Relaxed structures from a DFT study of Ti(NH2)(HI)I3 adsorbed on N/Ti-terminated TiN(100)

They can include metastable forms and reference structures, such as a clean host or a free molecule. Learned potentials proposed many of the starting structures, and made any amorphous part.

A slab (H3I4N49Ti49, net moment 0.4 μB), relaxed in rev-vdW-DF2 with the first 48 atoms held:
105
Lattice="10.7848 0 0 -4.148 9.9552 0 0 0 25" pbc="T T F"
N 0.01 0 6
Ti 2.084 0.415 6
N 4.158 0.83 6
Ti 6.232 1.244 6
N 8.306 1.659 6
Ti -0.405 2.074 6
N 1.669 2.489 6
Ti 3.743 2.904 6
N 5.817 3.318 6
Ti 7.891 3.733 6
N -0.82 4.148 6
Ti 1.254 4.563 6
N 3.328 4.978 6
Ti 5.402 5.392 6
N 7.476 5.807 6
Ti -1.234 6.222 6
N 0.84 6.637 6
Ti 2.914 7.052 6
N 4.988 7.466 6
Ti 7.062 7.881 6
N -1.649 8.296 6
Ti 0.425 8.711 6
N 2.499 9.126 6
Ti 4.573 9.54 6
Ti 0.01 0 8.115
N 2.084 0.415 8.115
Ti 4.158 0.83 8.115
N 6.232 1.244 8.115
Ti 8.306 1.659 8.115
N -0.405 2.074 8.115
Ti 1.669 2.489 8.115
N 3.743 2.904 8.115
Ti 5.817 3.318 8.115
N 7.891 3.733 8.115
Ti -0.82 4.148 8.115
N 1.254 4.563 8.115
Ti 3.328 4.978 8.115
N 5.402 5.392 8.115
Ti 7.476 5.807 8.115
N -1.234 6.222 8.115
Ti 0.84 6.637 8.115
N 2.914 7.052 8.115
Ti 4.988 7.466 8.115
N 7.062 7.881 8.115
Ti -1.649 8.296 8.115
N 0.425 8.711 8.115
Ti 2.499 9.126 8.115
N 4.573 9.54 8.115
N 0.008 -0.001 10.238
Ti 2.119 0.398 10.226
Ti 6.211 1.21 10.229
N 8.302 1.659 10.24
Ti -0.396 2.073 10.212
N 1.67 2.487 10.236
Ti 3.744 2.88 10.211
N 5.819 3.314 10.241
Ti 7.893 3.734 10.214
N -0.821 4.15 10.24
Ti 1.25 4.582 10.213
N 3.327 4.982 10.238
Ti 5.397 5.397 10.209
N 7.479 5.807 10.237
Ti -1.216 6.243 10.23
Ti 2.877 7.083 10.228
N 4.983 7.466 10.239
Ti 7.076 7.884 10.216
Ti 4.541 9.531 10.22
N 4.161 0.816 10.265
N 0.837 6.649 10.266
N -1.636 8.297 10.269
N 2.49 9.125 10.257
Ti 0.436 8.713 10.423
Ti -0.002 0.013 12.221
Ti 8.312 1.676 12.225
Ti 1.659 2.489 12.225
Ti 5.825 3.331 12.23
Ti -0.829 4.14 12.235
Ti 3.34 4.973 12.223
Ti 7.469 5.786 12.222
Ti 4.997 7.454 12.22
N 2.058 0.421 12.343
N 3.737 2.941 12.295
N 1.262 4.523 12.293
N 2.937 7.038 12.349
N 7.041 7.872 12.34
Ti -1.707 8.289 12.321
N 4.604 9.547 12.34
Ti 4.146 0.885 12.365
N 6.249 1.271 12.356
N -0.407 2.073 12.377
N 7.89 3.732 12.379
N 5.402 5.392 12.378
N -1.261 6.203 12.358
Ti 0.844 6.581 12.37
Ti 2.537 9.135 12.413
N 0.418 8.708 12.575
N 2.606 9.161 14.526
Ti 0.623 8.721 14.684
H 6.976 0.095 14.986
H 3.174 8.446 14.994
I 0.907 6.011 15.145
I 3.932 1.405 15.155
H -2.738 6.85 15.392
I -2.302 8.452 15.412
I 1.046 8.818 17.514

A slab (H3I4N49Ti49, net moment 0.2 μB), relaxed in rev-vdW-DF2 with the first 48 atoms held:
105
Lattice="10.7848 0 0 -4.148 9.9552 0 0 0 25" pbc="T T F"
N 0.01 0 6
Ti 2.084 0.415 6
N 4.158 0.83 6
Ti 6.232 1.244 6
N 8.306 1.659 6
Ti -0.405 2.074 6
N 1.669 2.489 6
Ti 3.743 2.904 6
N 5.817 3.318 6
Ti 7.891 3.733 6
N -0.82 4.148 6
Ti 1.254 4.563 6
N 3.328 4.978 6
Ti 5.402 5.392 6
N 7.476 5.807 6
Ti -1.234 6.222 6
N 0.84 6.637 6
Ti 2.914 7.052 6
N 4.988 7.466 6
Ti 7.062 7.881 6
N -1.649 8.296 6
Ti 0.425 8.711 6
N 2.499 9.126 6
Ti 4.573 9.54 6
Ti 0.01 0 8.115
N 2.084 0.415 8.115
Ti 4.158 0.83 8.115
N 6.232 1.244 8.115
Ti 8.306 1.659 8.115
N -0.405 2.074 8.115
Ti 1.669 2.489 8.115
N 3.743 2.904 8.115
Ti 5.817 3.318 8.115
N 7.891 3.733 8.115
Ti -0.82 4.148 8.115
N 1.254 4.563 8.115
Ti 3.328 4.978 8.115
N 5.402 5.392 8.115
Ti 7.476 5.807 8.115
N -1.234 6.222 8.115
Ti 0.84 6.637 8.115
N 2.914 7.052 8.115
Ti 4.988 7.466 8.115
N 7.062 7.881 8.115
Ti -1.649 8.296 8.115
N 0.425 8.711 8.115
Ti 2.499 9.126 8.115
N 4.573 9.54 8.115
N 0.007 0.001 10.243
Ti 2.093 0.416 10.212
N 4.16 0.829 10.238
Ti 6.235 1.212 10.22
N 8.307 1.655 10.24
Ti -0.402 2.075 10.216
N 1.669 2.49 10.241
Ti 3.739 2.926 10.219
N 5.816 3.318 10.244
Ti 7.883 3.74 10.209
N -0.818 4.146 10.236
Ti 1.273 4.579 10.227
Ti 5.368 5.417 10.229
N 7.471 5.806 10.237
Ti -1.223 6.223 10.213
Ti 7.035 7.872 10.219
N -1.647 8.299 10.235
Ti 0.468 8.699 10.225
Ti 4.545 9.509 10.228
N 3.325 4.99 10.268
N 0.853 6.638 10.269
N 4.974 7.464 10.265
N 2.502 9.116 10.254
Ti 2.925 7.057 10.42
Ti 0.018 0.017 12.234
Ti 4.148 0.833 12.221
Ti 8.315 1.672 12.225
Ti 1.66 2.482 12.239
Ti 5.829 3.316 12.23
Ti -0.827 4.123 12.224
Ti 7.485 5.795 12.226
Ti -1.66 8.312 12.222
N 6.227 1.272 12.342
N 3.751 2.869 12.312
N 1.226 4.547 12.343
N 5.425 5.376 12.348
N -1.251 6.212 12.315
Ti 0.753 6.617 12.309
N 7.107 7.891 12.3
N 4.589 9.57 12.346
N 2.085 0.416 12.378
N -0.407 2.074 12.38
N 7.891 3.73 12.375
Ti 3.336 4.925 12.377
Ti 5.053 7.478 12.371
N 0.404 8.717 12.353
Ti 2.501 9.162 12.413
N 2.908 7.041 12.55
N 2.466 9.169 14.517
Ti 3.007 7.17 14.598
H -1.868 6.406 14.669
H 1.567 9.367 14.971
H 3.159 9.745 15.009
I 3.238 4.444 15.189
I 5.599 7.681 15.185
I -0.428 6.728 15.5
I 2.284 7.454 17.323

A slab (H3I4N49Ti49), relaxed in rev-vdW-DF2 with the first 48 atoms held:
105
Lattice="10.7848 0 0 -4.148 9.9552 0 0 0 25" pbc="T T F"
N 0.01 0 6
Ti 2.084 0.415 6
N 4.158 0.83 6
Ti 6.232 1.244 6
N 8.306 1.659 6
Ti -0.405 2.074 6
N 1.669 2.489 6
Ti 3.743 2.904 6
N 5.817 3.318 6
Ti 7.891 3.733 6
N -0.82 4.148 6
Ti 1.254 4.563 6
N 3.328 4.978 6
Ti 5.402 5.392 6
N 7.476 5.807 6
Ti -1.234 6.222 6
N 0.84 6.637 6
Ti 2.914 7.052 6
N 4.988 7.466 6
Ti 7.062 7.881 6
N -1.649 8.296 6
Ti 0.425 8.711 6
N 2.499 9.126 6
Ti 4.573 9.54 6
Ti 0.01 0 8.115
N 2.084 0.415 8.115
Ti 4.158 0.83 8.115
N 6.232 1.244 8.115
Ti 8.306 1.659 8.115
N -0.405 2.074 8.115
Ti 1.669 2.489 8.115
N 3.743 2.904 8.115
Ti 5.817 3.318 8.115
N 7.891 3.733 8.115
Ti -0.82 4.148 8.115
N 1.254 4.563 8.115
Ti 3.328 4.978 8.115
N 5.402 5.392 8.115
Ti 7.476 5.807 8.115
N -1.234 6.222 8.115
Ti 0.84 6.637 8.115
N 2.914 7.052 8.115
Ti 4.988 7.466 8.115
N 7.062 7.881 8.115
Ti -1.649 8.296 8.115
N 0.425 8.711 8.115
Ti 2.499 9.126 8.115
N 4.573 9.54 8.115
N 0.007 0.007 10.233
Ti 2.079 0.417 10.219
N 4.165 0.832 10.239
Ti 6.258 1.275 10.216
Ti -0.448 2.095 10.216
N 1.666 2.492 10.233
Ti 3.764 2.908 10.2
Ti 1.233 4.556 10.201
N 3.33 4.976 10.232
Ti 5.442 5.372 10.227
Ti -1.261 6.197 10.229
N 0.837 6.636 10.237
Ti 2.924 7.048 10.212
N 4.989 7.466 10.239
Ti 7.064 7.864 10.218
N -1.648 8.292 10.24
Ti 0.42 8.713 10.221
N 2.496 9.13 10.237
Ti 4.574 9.563 10.22
N 8.3 1.668 10.255
N 5.83 3.319 10.264
N -0.833 4.149 10.263
N 7.48 5.798 10.285
Ti 7.89 3.735 10.419
Ti 0.004 0.099 12.2
Ti 4.154 0.837 12.234
Ti 1.686 2.496 12.221
Ti 3.321 4.968 12.217
Ti 0.862 6.634 12.229
Ti 4.885 7.44 12.22
Ti -1.545 8.321 12.226
Ti 2.475 9.122 12.222
N 6.221 1.216 12.332
N -0.389 2.066 12.34
N 3.701 2.9 12.281
N 1.295 4.572 12.28
N 5.38 5.405 12.342
N -1.217 6.249 12.341
N 4.581 9.509 12.331
N 2.082 0.418 12.381
Ti 8.282 1.642 12.425
Ti 5.763 3.304 12.376
Ti -0.761 4.149 12.374
Ti 7.488 5.756 12.392
N 2.906 7.048 12.385
N 7.055 7.928 12.401
N 0.435 8.714 12.388
N 7.892 3.722 12.577
H 7.051 7.893 13.445
N 8.319 1.555 14.526
Ti 7.92 3.572 14.72
H 7.602 0.998 15.004
H 9.208 1.327 14.985
I 5.2 3.062 15.124
I -0.164 4.16 15.127
I 7.359 6.325 15.266
I 8.01 3.127 17.504

A slab (H3I4N49Ti49, net moment 0.2 μB), relaxed in rev-vdW-DF2 with the first 48 atoms held:
105
Lattice="10.7848 0 0 -4.148 9.9552 0 0 0 25" pbc="T T F"
N 0.01 0 6
Ti 2.084 0.415 6
N 4.158 0.83 6
Ti 6.232 1.244 6
N 8.306 1.659 6
Ti -0.405 2.074 6
N 1.669 2.489 6
Ti 3.743 2.904 6
N 5.817 3.318 6
Ti 7.891 3.733 6
N -0.82 4.148 6
Ti 1.254 4.563 6
N 3.328 4.978 6
Ti 5.402 5.392 6
N 7.476 5.807 6
Ti -1.234 6.222 6
N 0.84 6.637 6
Ti 2.914 7.052 6
N 4.988 7.466 6
Ti 7.062 7.881 6
N -1.649 8.296 6
Ti 0.425 8.711 6
N 2.499 9.126 6
Ti 4.573 9.54 6
Ti 0.01 0 8.115
N 2.084 0.415 8.115
Ti 4.158 0.83 8.115
N 6.232 1.244 8.115
Ti 8.306 1.659 8.115
N -0.405 2.074 8.115
Ti 1.669 2.489 8.115
N 3.743 2.904 8.115
Ti 5.817 3.318 8.115
N 7.891 3.733 8.115
Ti -0.82 4.148 8.115
N 1.254 4.563 8.115
Ti 3.328 4.978 8.115
N 5.402 5.392 8.115
Ti 7.476 5.807 8.115
N -1.234 6.222 8.115
Ti 0.84 6.637 8.115
N 2.914 7.052 8.115
Ti 4.988 7.466 8.115
N 7.062 7.881 8.115
Ti -1.649 8.296 8.115
N 0.425 8.711 8.115
Ti 2.499 9.126 8.115
N 4.573 9.54 8.115
Ti 2.066 0.387 10.229
N 4.156 0.83 10.242
Ti 6.239 1.241 10.211
N 8.306 1.655 10.238
Ti -0.402 2.051 10.216
N 1.671 2.487 10.24
Ti 3.745 2.903 10.216
N 5.816 3.321 10.242
Ti 7.889 3.753 10.216
N -0.82 4.15 10.236
Ti 1.248 4.57 10.208
N 3.331 4.978 10.24
Ti 5.418 5.426 10.229
Ti -1.268 6.247 10.229
N 0.84 6.638 10.242
Ti 2.942 7.059 10.222
Ti 0.401 8.704 10.218
N 2.501 9.125 10.238
Ti 4.609 9.51 10.228
N 7.473 5.819 10.263
N 4.997 7.467 10.256
N -1.662 8.294 10.266
N -4.135 9.943 10.264
Ti 7.061 7.882 10.42
Ti 4.163 0.847 12.235
Ti 8.291 1.664 12.226
Ti 1.684 2.502 12.23
Ti 5.804 3.304 12.235
Ti -0.801 4.143 12.222
Ti 3.321 4.96 12.225
Ti 0.848 6.624 12.231
Ti 2.486 9.139 12.219
N 2.099 0.445 12.345
N -0.407 2.112 12.311
N 7.901 3.697 12.314
N 5.382 5.367 12.341
N -1.212 6.204 12.341
N 0.46 8.72 12.317
N 4.548 9.551 12.336
Ti -0.003 0.078 12.358
N 6.232 1.243 12.378
N 3.743 2.905 12.381
N 1.256 4.563 12.376
Ti 7.491 5.728 12.352
N 2.888 7.045 12.353
Ti 4.934 7.455 12.409
Ti -1.578 8.313 12.368
N 7.072 7.883 12.515
Ti 6.994 7.869 14.489
N 4.975 7.455 14.557
H 4.719 6.557 14.977
H 4.392 8.18 14.987
I 10.522 0.522 15.216
I 7.437 5.202 15.225
I -1.137 8.393 15.23
I 6.504 7.411 18.09
H 6.083 8.743 18.939
